Relaxed structures: amorphous SiO2/HfO2 with an oxide layer of 50% P and 50% Sr

Each slab has the added oxide between SiO2 below and HfO2 above. Learned potentials melted, quenched and relaxed it. DFT then relaxed only its middle, for up to 12 steps.

A slab (Hf24O110P4Si24Sr4), relaxed in r2SCAN:
166
Lattice="10.5 0 0 0 10.5 0 0 0 30" pbc="T T F"
O 9.397 2.346 5.36
O 0.727 4.237 5.394
O 8.346 4.826 5.367
O 1.41 1.772 5.83
Si 9.644 3.925 5.762
O 10.32 10.194 5.851
O 3.377 3.662 6.038
O 6.551 6.678 5.974
Si 10.37 1.303 6.146
Si 1.814 3.294 6.24
O 2.364 9.515 6.355
Si 7.235 5.285 6.484
O 6.019 4.172 6.629
O 4.699 8.564 6.579
Si 0.819 9.331 6.806
O 4.219 6.012 6.899
Si 4.443 4.417 7.021
Si 5.361 7.169 6.966
O 0.429 7.787 7.134
O 9.6 4.135 7.349
Si 3.451 9.07 7.483
O 9.992 1.498 7.728
O 1.483 3.366 7.838
O 7.773 5.666 7.993
O 2.749 7.837 8.321
O 0.869 9.965 8.306
O 4.112 3.984 8.546
Si 0.24 4.218 8.468
Si 1.226 7.245 8.483
O 5.928 7.349 8.494
O 4.053 10.207 8.486
O 0.948 5.666 8.579
Si 10.428 0.563 8.981
Si 7.163 6.576 9.178
O 9.059 10.389 9.478
O 6.423 0.301 9.682
O 9.903 3.767 9.772
O 8.222 7.605 9.874
O 0.597 7.76 9.864
Si 4.866 10.379 9.874
Si 3.688 4.125 10.14
O 0.749 1.242 10.161
Si 7.856 0.35 10.447
O 6.613 5.625 10.365
O 2.264 3.345 10.452
O 3.32 5.692 10.524
O 4.671 9.008 10.732
O 4.17 1.034 10.769
O 8.255 1.864 10.944
Si 9.219 3.185 11.134
Si 1.344 2.28 11.256
O 4.767 3.678 11.262
Si 0.902 7.892 11.419
Si 8.401 8.139 11.412
O 7.819 9.641 11.545
O 2.073 8.985 11.593
O 8.371 4.346 11.861
Si 7.176 5.441 11.866
O 0.033 2.865 12.025
O 9.93 8.211 12.04
Si 3.662 8.858 11.997
Si 2.996 6.05 12.082
O 1.411 6.522 12.174
Si 3.754 1.115 12.338
O 7.805 6.9 12.317
O 2.191 1.524 12.389
O 3.844 7.362 12.567
Si 4.749 3.88 13.017
O 3.35 4.819 13.047
O 6.078 4.994 12.952
O 3.903 10.124 12.988
O 4.551 2.195 13.22
O 6.483 9.096 13.816
Sr 9.691 6.972 14.502
O 5.005 3.903 14.74
P 6.323 8.178 14.937
O 0.801 8.813 14.932
O 9.743 0.36 15.125
O 9.941 4.614 15.069
O 7.28 6.954 15.054
O 4.95 7.476 15.154
O 1.774 3.724 15.568
Hf 5.728 5.494 15.623
P 0.282 9.998 15.772
Sr 3.555 2.238 15.969
P 0.621 4.553 16.04
Sr 8.799 2.354 16.24
O 1.482 0.345 16.339
Sr 2.763 7.998 16.328
O 6.61 8.892 16.357
O 6.951 0.862 16.544
O 1.017 6.01 16.494
O 4.565 10.431 16.671
O 7.097 4.881 16.907
O 4.239 5.596 16.876
P 6.083 10.244 16.969
O 10.297 9.364 17.148
O 0.081 4 17.415
O 9.745 1.419 18.357
O 5.271 1.987 18.395
Hf 0.797 0.135 18.455
O 2.413 1.551 18.532
O 2.611 9.483 18.501
O 6.007 9.886 18.495
O 2.401 6.887 18.576
O 5.948 6.995 18.605
O 9.384 6.392 18.685
Hf 0.803 5.472 18.771
Hf 7.464 5.509 18.769
Hf 4.194 5.723 18.847
Hf 4.121 0.339 18.925
O 2.705 4.378 19.138
O 7.975 3.656 19.349
O 5.655 4.576 19.616
O 0.501 9.14 19.881
Hf 9.394 2.395 20.033
Hf 6.085 2.671 20.011
O 0.396 3.86 20.024
Hf 2.184 2.738 20.14
Hf 2.442 8.183 20.126
Hf 6.104 8.303 20.132
O 7.903 9.109 20.082
Hf 9.406 7.886 20.155
O 4.291 9.363 20.355
O 0.706 1.322 20.556
O 7.64 1.473 20.619
O 4.117 1.677 20.592
O 7.619 6.624 20.614
O 0.751 6.66 20.573
O 4.082 6.809 20.594
O 2.414 2.627 22.229
O 5.914 2.629 22.23
O 9.408 2.631 22.231
O 2.413 7.879 22.241
O 5.915 7.881 22.242
O 9.406 7.883 22.244
O 2.415 0.101 22.427
O 5.916 0.101 22.43
O 9.415 0.103 22.43
O 2.416 5.354 22.433
O 5.917 5.354 22.434
O 9.416 5.356 22.437
Hf 0.665 1.217 22.712
Hf 4.167 1.216 22.712
Hf 7.665 1.219 22.715
Hf 0.665 6.469 22.726
Hf 4.168 6.468 22.726
Hf 7.665 6.472 22.73
Hf 2.416 3.879 23.815
Hf 5.917 3.878 23.818
Hf 9.416 3.88 23.818
Hf 2.415 9.134 23.822
Hf 5.915 9.134 23.824
Hf 9.414 9.136 23.825
O 0.664 2.586 24.183
O 4.165 2.585 24.184
O 7.664 2.586 24.19
O 0.669 5.026 24.249
O 4.166 5.025 24.248
O 0.663 7.84 24.197
O 4.164 7.839 24.198
O 7.663 7.84 24.204
O 0.666 10.281 24.243
O 4.164 10.281 24.244
O 7.666 10.283 24.246
O 7.667 5.027 24.25

A slab (Hf24O110P4Si24Sr4), relaxed in r2SCAN:
166
Lattice="10.5 0 0 0 10.5 0 0 0 30" pbc="T T F"
O 6.332 1.3 5.339
O 9.19 0.723 5.36
O 3.861 0.31 5.503
O 1.359 10.039 5.586
O 3.289 8.157 5.766
O 3.444 5.372 5.919
Si 7.74 1.018 6.113
Si 2.856 9.693 6.148
Si 10.483 0.13 6.231
Si 4.929 1.329 6.193
O 4.402 2.863 6.273
Si 3.821 6.833 6.545
O 5.456 6.79 6.562
O 7.414 4.981 6.832
O 1.947 3.514 6.918
Si 3.469 4.04 6.868
O 8.003 7.577 6.928
O 7.447 10.14 6.895
O 0.426 1.409 7.101
O 7.867 2.301 7.1
O 9.841 3.925 7.066
O 9.927 9.384 7.104
Si 6.879 6.454 7.257
Si 0.567 2.962 7.492
Si 8.284 3.799 7.528
Si 8.409 9.022 7.533
O 5.157 0.792 7.726
O 3.045 9.826 7.779
O 3.082 6.84 8.023
O 3.98 4.497 8.373
O 5.314 8.679 8.546
Si 4.472 10.071 8.552
O 6.716 6.516 8.876
O 0.556 2.949 9.11
O 8.104 3.951 9.12
O 8.279 9.181 9.125
Si 3.421 5.809 9.209
Si 5.706 7.519 9.636
O 2.738 1.79 10.088
O 2.115 5.593 10.083
O 4.407 10.371 10.127
O 4.495 6.583 10.173
Si 1.293 2.448 10.459
Si 7.581 3.789 10.627
O 9.06 7.374 10.644
Si 8.069 8.618 10.601
O 6.007 3.443 10.835
O 6.519 8.173 10.865
Si 3.616 0.865 11.101
O 0.509 1.343 11.371
O 8.438 2.653 11.414
O 7.747 5.209 11.396
O 10.362 5.326 11.41
Si 1.466 5.199 11.517
O 1.62 3.571 11.575
Si 9.028 6.13 11.66
O 8.367 9.683 11.756
O 2.628 0.006 12.069
O 4.553 1.669 12.12
Si 5.412 3.059 12.318
Si 1.199 0.522 12.604
O 2.002 5.829 12.841
O 0.229 9.787 12.897
Si 8.3 2.538 13.066
O 4.575 4.089 13.144
O 8.892 6.787 13.126
Si 9.148 10.02 13.107
O 6.659 2.505 13.263
O 8.768 1.01 13.578
O 9.063 3.65 13.842
Sr 4.082 6.303 13.884
O 1.342 1.424 13.964
Sr 0.84 3.985 14.366
Si 8.316 7.504 14.413
O 6.678 7.665 14.391
O 8.822 9.058 14.392
O 6.24 10.13 14.979
Sr 4.746 1.584 15.159
O 4.511 8.316 15.373
P 5.928 8.711 15.4
O 2.668 0.067 15.609
P 1.667 1.171 15.585
O 8.857 6.701 15.671
O 2.339 2.509 15.948
O 5.087 5.542 15.921
O 1.761 5.502 16.004
Sr 8.281 0.475 16.204
O 0.301 0.977 16.217
O 9.869 3.731 16.707
O 6.72 8.507 16.731
O 6.53 2.031 16.761
Hf 9.001 5.432 17.135
O 7.037 4.746 17.341
P 5.566 5.317 17.279
P 1.656 5.698 17.47
O 0.296 6.443 17.82
O 4.817 4.168 18.035
O 2.777 6.563 18.02
O 1.611 4.335 18.271
O 5.486 6.511 18.304
Hf 10.327 2.833 18.442
O 8.565 1.765 18.498
Hf 6.625 2.761 18.52
O 8.571 9.485 18.514
O 8.364 6.901 18.562
O 1.553 1.713 18.697
O 4.819 1.734 18.743
O 1.409 9.101 18.728
O 4.946 9.283 18.661
Hf 6.788 8.347 18.787
Hf 3.183 2.966 18.99
Hf 3.25 8.297 18.994
O 9.317 4.432 19.133
Hf 10.115 8.225 19.068
O 6.67 4.486 20.035
Hf 1.439 0.349 20.22
Hf 4.98 0.326 20.203
Hf 8.507 0.479 20.154
O 3.531 4.293 20.342
Hf 4.935 5.599 20.263
Hf 8.303 5.72 20.279
O 6.787 9.774 20.273
O 3.19 9.794 20.415
O 6.757 1.758 20.486
O 10.222 1.842 20.533
O 3.609 7.163 20.544
O 10.181 9.767 20.451
O 9.968 7.046 20.615
O 6.707 7.084 20.581
O 3.168 1.745 20.654
O 1.482 0.649 22.282
O 4.978 0.65 22.284
O 8.48 0.649 22.283
O 1.482 5.9 22.286
O 4.979 5.899 22.287
O 8.477 5.901 22.287
O 1.479 3.171 22.475
O 4.98 3.171 22.48
O 8.48 3.171 22.478
O 1.479 8.421 22.477
O 4.982 8.424 22.476
O 8.479 8.421 22.481
Hf 3.229 2.053 22.768
Hf 6.729 2.054 22.768
Hf 10.229 2.053 22.767
Hf 3.23 7.304 22.77
Hf 6.728 7.302 22.773
Hf 10.229 7.303 22.772
Hf 1.48 4.637 23.865
Hf 4.979 4.637 23.868
Hf 8.48 4.637 23.866
Hf 1.48 9.888 23.864
Hf 4.981 9.888 23.865
Hf 8.48 9.887 23.866
O 3.228 0.677 24.24
O 6.73 0.671 24.235
O 10.229 0.673 24.236
O 3.229 5.928 24.243
O 6.726 5.922 24.243
O 10.23 5.924 24.241
O 3.227 3.486 24.294
O 6.731 3.482 24.297
O 10.23 3.484 24.295
O 3.231 8.737 24.293
O 6.729 8.731 24.302
O 10.23 8.733 24.298

A slab (Hf24O110P4Si24Sr4), relaxed in r2SCAN:
166
Lattice="10.5 0 0 0 10.5 0 0 0 30" pbc="T T F"
O 3.067 4.83 5.366
O 4.667 7.1 5.434
O 5.625 4.54 5.486
O 2.52 8.545 5.561
O 5.421 1.825 5.747
O 1.335 2.779 5.776
O 0.708 10.421 5.819
Si 4.436 5.567 5.88
O 0.04 7.7 5.896
O 4.965 9.688 5.879
O 9.241 5.176 6.007
O 7.597 3.036 6.245
Si 4.02 8.399 6.171
O 3.071 0.876 6.267
Si 1.106 8.886 6.279
Si 1.522 1.25 6.381
Si 5.995 3.208 6.351
Si 2.011 4.146 6.408
Si 4.64 0.647 6.513
Si 10.241 6.297 6.674
O 1.077 5.396 6.862
Si 8.636 4.002 6.976
O 4.352 5.691 7.501
O 9.753 3.099 7.717
O 2.792 3.655 7.761
O 3.855 8.33 7.8
O 1.115 1.322 7.926
O 5.402 3.393 7.875
O 1.316 8.785 7.905
O 5.012 0.699 8.097
O 7.817 4.798 8.132
O 9.558 6.74 8.093
Si 4.153 4.334 8.36
Si 10.461 2.067 8.735
Si 2.661 8.774 8.823
Si 8.626 5.834 9.062
O 9.553 0.928 9.461
O 3.052 10.205 9.475
Si 4.458 0.506 9.591
O 0.612 2.94 9.945
O 4.03 4.739 9.898
O 7.557 6.734 9.851
O 9.47 4.997 10.134
O 2.572 7.8 10.124
O 4.071 1.938 10.293
O 5.602 10.206 10.407
Si 9.498 0.366 11.002
O 10.275 9.468 11.22
O 7.954 0.21 11.389
Si 4.333 5.145 11.426
Si 7.088 6.719 11.405
Si 0.513 2.845 11.55
O 5.703 5.932 11.556
Si 6.632 9.841 11.618
Si 9.636 5.479 11.666
O 10.459 6.838 11.675
Si 2.85 7.786 11.736
Si 3.579 2.304 11.806
O 6.987 8.27 11.764
O 10.149 1.547 11.936
O 3.181 6.165 12.027
O 2.039 2.784 12.07
O 4.313 3.724 12.245
O 4.042 8.771 12.209
O 10.447 4.208 12.321
O 8.165 5.831 12.271
Si 0.021 8.329 12.401
O 3.731 0.945 12.618
O 1.643 8.299 12.665
O 5.969 10.257 13.027
Si 4.367 10.059 13.189
O 9.619 8.473 13.662
Sr 2.234 4.678 14.095
O 5.932 7.487 14.735
O 3.879 9.876 14.677
O 4.363 5.46 14.926
O 3.461 2.56 15.029
O 0.985 2.596 15.253
O 7.632 0.416 15.424
Sr 8.044 8.552 15.388
O 7.645 3.015 15.529
P 4.99 6.689 15.58
P 2.289 2.201 15.933
O 0.997 5.656 15.998
P 7.639 1.664 16.227
O 3.823 7.53 16.189
O 2.329 0.727 16.521
Sr 5.103 3.666 16.541
Sr 9.784 3.831 16.546
Hf 3.685 9.486 16.574
O 5.767 6.141 16.836
O 9.597 6.921 17.012
O 5.474 9.815 17.147
O 8.908 1.663 17.172
O 6.443 1.78 17.249
P 0.504 6.454 17.207
O 2.467 2.996 17.255
O 1.547 7.498 17.705
O 0.656 5.398 18.476
O 7.212 4.615 18.59
O 3.482 10.114 18.642
Hf 5.661 0.582 18.698
O 0.397 2.585 18.698
Hf 2.205 1.455 18.775
O 4.208 2.022 18.825
O 4.04 4.871 18.825
O 0.585 10.478 18.82
O 7.665 0.013 18.95
Hf 5.881 6.109 18.881
Hf 9.434 1.122 19.056
Hf 2.547 6.325 19.193
O 4.245 7.443 19.265
O 6.878 7.66 19.379
O 9.458 8.038 20.098
O 9.108 2.606 20.346
Hf 4.239 3.483 20.323
Hf 0.419 3.959 20.274
Hf 7.774 9.043 20.347
O 6.045 2.495 20.37
O 2.297 2.73 20.366
Hf 7.545 3.864 20.384
O 2.072 7.863 20.434
Hf 0.509 9.146 20.376
Hf 3.768 9.093 20.371
O 5.626 10.05 20.593
O 5.769 5.141 20.802
O 9.3 5.07 20.838
O 2.096 5.212 20.783
O 2.28 10.454 20.856
O 9.382 10.483 20.862
O 0.513 3.977 22.464
O 4.01 3.975 22.466
O 7.51 3.977 22.464
O 0.511 9.227 22.462
O 4.01 9.226 22.464
O 7.511 9.227 22.461
O 0.513 1.254 22.657
O 4.012 1.254 22.658
O 7.511 1.253 22.657
O 0.512 6.504 22.658
O 4.011 6.502 22.661
O 7.513 6.503 22.657
Hf 2.261 0.141 22.948
Hf 5.761 0.14 22.946
Hf 9.262 0.141 22.946
Hf 2.261 5.39 22.95
Hf 5.761 5.389 22.949
Hf 9.262 5.39 22.948
Hf 0.512 2.725 24.047
Hf 4.012 2.725 24.048
Hf 7.512 2.725 24.047
Hf 0.512 7.977 24.047
Hf 4.013 7.976 24.048
Hf 7.512 7.976 24.045
O 2.259 4.02 24.424
O 5.761 4.021 24.423
O 9.261 4.019 24.42
O 2.259 9.271 24.421
O 5.762 9.271 24.42
O 9.26 9.27 24.418
O 2.263 1.578 24.472
O 5.762 1.58 24.472
O 9.261 1.578 24.471
O 2.262 6.829 24.473
O 5.763 6.831 24.471
O 9.262 6.829 24.472

A slab (Hf24O110P4Si24Sr4), relaxed in r2SCAN:
166
Lattice="10.5 0 0 0 10.5 0 0 0 30" pbc="T T F"
O 4.816 9.271 5.364
O 5.303 1.534 5.49
O 2.946 6.941 5.587
O 7.318 10.379 5.575
O 1.127 8.597 5.678
O 5.71 4.229 5.791
Si 5.718 0.02 5.938
O 1.994 0.681 6.007
O 5.503 6.865 6.072
Si 4.252 7.87 6.08
O 0.053 6.23 6.154
O 3.381 3.003 6.338
O 7.854 5.862 6.29
Si 1.434 7.113 6.273
O 9.991 10.393 6.281
O 0.699 2.908 6.447
Si 5.011 2.874 6.372
Si 1.025 9.971 6.506
Si 8.499 0.38 6.587
O 8.59 2.023 6.565
Si 6.28 5.552 6.578
Si 2.096 2.129 6.763
Si 9.253 5.872 7.122
Si 9.8 2.844 7.294
O 3.852 8.416 7.546
O 5.594 0.103 7.561
O 9.397 4.352 7.661
O 5.571 2.79 7.917
O 1.685 7.072 7.892
O 1.512 9.627 8.036
O 8.112 10.235 8.03
O 6.005 5.307 8.179
O 2.183 1.842 8.368
O 9.069 6.907 8.385
Si 2.499 8.381 8.428
O 10.091 1.973 8.631
Si 6.66 10.375 8.742
Si 5.738 3.947 9.055
O 6.353 8.957 9.439
Si 0.964 2.029 9.492
O 6.761 0.954 9.913
O 7.114 3.686 9.87
Si 9.361 7.222 9.962
O 2.982 8.132 9.975
O 10.112 8.684 10.001
O 4.512 4.001 10.094
O 1.02 0.637 10.324
O 0.768 3.403 10.372
O 10.244 6 10.574
O 7.956 7.454 10.834
Si 10.472 10.027 10.848
Si 6.678 8.468 10.934
O 9.145 0.389 11.168
Si 7.576 0.716 11.299
Si 10.47 4.533 11.336
Si 3.717 7.543 11.323
Si 7.389 3.652 11.468
O 5.291 7.893 11.491
O 3.732 5.95 11.565
O 8.911 4.12 11.704
Si 4.509 4.507 11.659
O 6.989 9.789 11.918
O 7.304 2.111 12.04
O 6.121 4.505 12.097
O 0.686 9.368 12.157
O 2.861 8.216 12.547
O 3.68 3.57 12.659
O 0.841 4.667 12.663
O 2.718 0.257 12.775
P 2.021 9.474 12.95
Hf 2.17 3.87 14.054
Sr 4.4 1.429 14.243
O 1.578 9.122 14.399
O 0.982 2.39 14.542
O 9.616 9.606 14.487
O 6.829 1.467 14.55
O 4.591 9.68 14.641
Sr 7.231 9.553 14.745
O 8.789 3.057 15.243
O 1.959 5.421 15.238
O 5.741 7.467 15.175
P 0.288 9.29 15.363
O 3.582 3.322 15.476
Si 4.466 8.435 15.582
P 7.547 2.201 15.677
O 3.118 7.564 15.767
Hf 10.37 1.896 16.06
Sr 10.02 5.637 16.194
O 0.193 8.056 16.227
O 0.684 10.486 16.26
O 6.564 3.074 16.437
Si 2.926 6.082 16.407
O 8.326 1.085 16.477
O 4.411 5.524 16.855
O 7.737 5.591 16.986
Hf 6.373 6.962 17.034
O 4.511 1.311 17.053
O 7.576 8.634 17.053
Hf 4.579 3.286 17.244
O 4.801 8.782 17.172
O 0.529 3.239 17.253
O 1.926 5.979 17.692
Hf 4.688 10.374 18.42
O 6.543 0.901 18.543
O 9.734 0.431 18.626
O 9.821 5.126 18.644
Hf 7.951 9.921 18.566
O 3.062 3.219 18.723
Sr 0.925 9.071 18.732
O 2.746 0.204 18.791
Hf 1.166 4.429 18.798
O 5.983 3.615 19.019
Hf 7.813 4.838 18.984
O 6.352 6.457 18.968
O 6.068 9.151 19.528
O 8.637 8.437 19.725
O 8.362 3.025 19.85
O 2.836 8.015 19.933
Hf 2.628 1.691 20.085
Hf 6.517 2.038 20.148
Hf 9.824 1.625 20.224
O 0.897 2.959 20.166
Hf 6.99 7.62 20.404
O 4.611 1.072 20.454
O 1.666 5.832 20.564
O 1.034 0.471 20.738
O 8.043 0.597 20.71
O 7.962 5.766 20.748
O 4.239 5.999 20.716
P 2.919 6.748 20.688
O 2.832 1.779 22.332
O 6.328 1.775 22.334
O 9.833 1.774 22.338
O 2.834 7.029 22.34
O 6.33 7.025 22.343
O 9.829 7.025 22.343
O 2.827 4.502 22.535
O 6.328 4.501 22.534
O 9.833 4.498 22.534
O 6.331 9.748 22.533
O 9.829 9.749 22.529
O 2.828 9.753 22.538
Hf 1.079 0.365 22.819
Hf 4.581 0.363 22.82
Hf 8.079 0.364 22.819
Hf 1.08 5.613 22.827
Hf 4.579 5.615 22.828
Hf 8.082 5.615 22.825
Hf 2.829 3.026 23.92
Hf 6.328 3.027 23.918
Hf 9.83 3.028 23.921
Hf 2.829 8.279 23.924
Hf 6.331 8.277 23.924
Hf 9.83 8.281 23.922
O 1.087 1.733 24.293
O 4.581 1.733 24.292
O 8.073 1.736 24.29
O 4.575 4.173 24.348
O 8.081 4.175 24.345
O 1.086 6.985 24.296
O 4.58 6.982 24.302
O 8.082 6.985 24.298
O 1.075 9.426 24.347
O 4.581 9.422 24.346
O 8.081 9.426 24.346
O 1.078 4.173 24.353

A slab (Hf24O110P4Si24Sr4), relaxed in r2SCAN:
166
Lattice="10.5 0 0 0 10.5 0 0 0 30" pbc="T T F"
O 3.835 1.949 5.397
O 5.42 7.312 5.396
O 4.566 9.791 5.479
O 4.214 4.76 5.644
O 7.179 9.641 5.557
O 2.009 0.063 5.83
O 2.869 7.014 5.935
O 0.617 8.298 5.887
O 9.753 10.49 5.889
Si 3.579 0.453 6.04
O 0.619 5.64 6.023
Si 5.799 8.831 5.962
Si 4.319 6.324 6.139
O 7.817 1.751 6.246
Si 3.627 3.347 6.243
Si 8.202 0.136 6.369
O 2.006 3.444 6.42
Si 0.658 9.84 6.385
O 9.778 3.491 6.531
Si 1.352 7.005 6.483
Si 0.667 4.243 6.853
Si 8.435 2.931 7.231
O 3.978 0.544 7.618
O 4.425 3.103 7.638
O 5.976 8.555 7.555
O 4.625 6.351 7.742
O 7.401 4.099 7.754
O 0.725 9.852 7.994
O 8.092 10.269 7.964
O 1.272 7.04 8.117
Si 4.677 1.736 8.477
O 0.771 4.534 8.451
O 8.822 2.155 8.598
Si 5.634 7.336 8.568
O 6.238 1.427 8.801
Si 7.788 0.97 9.012
O 6.863 6.361 9.017
Si 6.859 4.737 9.225
Si 1.385 5.84 9.178
O 2.864 9.491 9.431
Si 1.376 10.149 9.423
O 2.953 5.762 9.529
O 1.483 1.249 9.742
O 5.301 4.412 9.785
O 4.897 7.829 9.915
O 4.053 1.641 9.955
Si 3.831 4.737 10.403
O 8.081 0.452 10.454
O 7.839 4.346 10.458
O 0.528 6.154 10.489
Si 3.801 8.809 10.544
Si 2.641 1.979 10.617
O 2.692 3.579 10.614
O 0.627 9.492 10.748
O 4.601 9.923 11.386
O 2.74 8.103 11.569
O 3.981 5.395 11.892
Si 1.328 8.745 12.027
Si 8.085 4.421 12.09
Si 0.3 6.062 12.077
O 2.508 1.496 12.168
O 9.37 5.437 12.362
Sr 8.461 10.128 12.42
O 8.656 2.996 12.648
O 0.327 7.618 12.603
O 6.144 0.825 12.746
O 1.552 5.254 12.776
O 6.351 8.83 12.822
P 5.38 10.02 12.765
O 6.833 4.848 12.928
O 0.007 1.401 13.177
P 3.078 5.33 13.221
Si 1.535 0.94 13.329
O 1.51 9.81 13.253
Si 9.363 2.335 13.924
O 3.468 4.08 13.937
O 3.373 6.641 13.887
Sr 5.868 6.709 13.886
O 4.343 10.034 13.874
Sr 4.921 2.112 14.391
O 8.335 1.186 14.494
O 2.086 1.571 14.731
O 9.898 3.226 15.125
Sr 3.18 8.586 15.54
Si 7.934 0.563 15.97
O 8.469 9.529 16.022
O 10.33 7.181 16.106
O 5.309 7.444 16.094
O 6.338 0.75 16.159
P 2.176 1.098 16.262
O 3.712 1.03 16.383
O 1.465 10.294 16.387
O 2.295 6.679 16.538
O 8.831 1.444 17.032
P 0.903 6.516 17.022
Hf 10.037 3.304 17.146
O 1.636 2.202 17.192
O 0.606 5.012 17.297
Hf 9.259 8.38 17.456
O 7.889 7.045 17.824
Hf 5.108 0.504 17.902
O 8.448 4.119 17.853
Hf 5.875 7.431 17.873
O 3.716 9.428 18.096
O 6.453 9.362 18.244
O 0.593 7.283 18.38
O 6.664 1.723 18.643
O 3.958 1.994 18.929
O 5.918 5.641 18.867
O 9.13 9.808 18.855
O 10.398 2.264 19.034
Hf 8.657 1.205 19.101
O 3.036 5.65 19.135
Hf 7.986 5.289 19.41
Hf 1.995 2.183 19.545
O 9.853 5.467 19.877
O 5.003 7.879 19.956
Hf 3.392 9.244 20.017
Hf 1.247 5.834 20.097
O 5.042 0.057 20.161
Hf 5.663 2.318 20.319
Hf 4.529 5.753 20.317
Hf 6.754 9.16 20.259
O 2.266 0.439 20.494
O 7.383 3.701 20.53
O 1.866 3.865 20.559
O 7.591 7.39 20.589
O 7.604 0.496 20.702
O 2.351 7.537 20.697
O 4.622 3.874 20.761
O 0.929 2.171 22.295
O 6.174 2.187 22.294
O 0.932 5.674 22.296
O 6.177 5.677 22.294
O 0.925 9.18 22.289
O 6.176 9.175 22.287
O 3.453 2.181 22.493
O 8.702 2.18 22.488
O 3.456 5.678 22.489
O 8.708 5.675 22.483
O 3.453 9.18 22.482
O 8.7 9.176 22.493
Hf 2.337 0.428 22.775
Hf 7.59 0.429 22.775
Hf 2.34 3.929 22.781
Hf 7.586 3.929 22.778
Hf 2.34 7.429 22.773
Hf 7.589 7.424 22.775
Hf 4.924 2.18 23.879
Hf 10.174 2.176 23.877
Hf 4.925 5.679 23.879
Hf 10.173 5.675 23.876
Hf 4.923 9.178 23.87
Hf 10.176 9.176 23.874
O 0.967 0.424 24.249
O 6.216 0.43 24.242
O 0.967 7.431 24.243
O 6.217 7.429 24.246
O 3.776 0.427 24.301
O 9.027 0.429 24.302
O 0.967 3.924 24.251
O 3.776 3.932 24.31
O 6.218 3.932 24.253
O 9.026 3.929 24.305
O 3.777 7.433 24.3
O 9.027 7.422 24.302
